Relaxed crystal structures

CdAu2SiTe4 (I-42m), relaxed in r2SCAN+rVV10:
{"group": "I-42m", "cell": {"a": 6.298, "c": 12.256}, "sites": [["Si", "2a", 0, 0, 0], ["Au", "4d", 0, 0.5, 0.25], ["Cd", "2b", 0, 0, 0.5], ["Te", "8i", 0.2292, 0.2292, 0.1249]]}

Ag2HgSiTe4 (I-42m), relaxed in r2SCANh:
{"group": "I-42m", "cell": {"a": 6.285, "c": 12.73}, "sites": [["Si", "2a", 0, 0, 0], ["Ag", "4d", 0, 0.5, 0.25], ["Hg", "2b", 0, 0, 0.5], ["Te", "8i", 0.2264, 0.2264, 0.1208]]}

Li2SnSiTe4 (I-42m), relaxed in r2SCAN:
{"group": "I-42m", "cell": {"a": 7.58, "c": 8.134}, "sites": [["Si", "2a", 0, 0, 0], ["Li", "4d", 0, 0.5, 0.25], ["Sn", "2b", 0, 0, 0.5], ["Te", "8i", 0.1922, 0.1922, 0.1775]]}

Ag2CdTiTe4 (I-42m), relaxed in r2SCAN:
{"group": "I-42m", "cell": {"a": 6.392, "c": 12.715}, "sites": [["Ti", "2a", 0, 0, 0], ["Ag", "4d", 0, 0.5, 0.25], ["Cd", "2b", 0, 0, 0.5], ["Te", "8i", 0.2348, 0.2348, 0.1219]]}

Ag2ScInTe4 (I-42m), relaxed in r2SCAN+rVV10:
{"group": "I-42m", "cell": {"a": 6.447, "c": 12.85}, "sites": [["Sc", "2a", 0, 0, 0], ["Ag", "4d", 0, 0.5, 0.25], ["In", "2b", 0, 0, 0.5], ["Te", "8i", 0.2493, 0.2493, 0.1269]]}
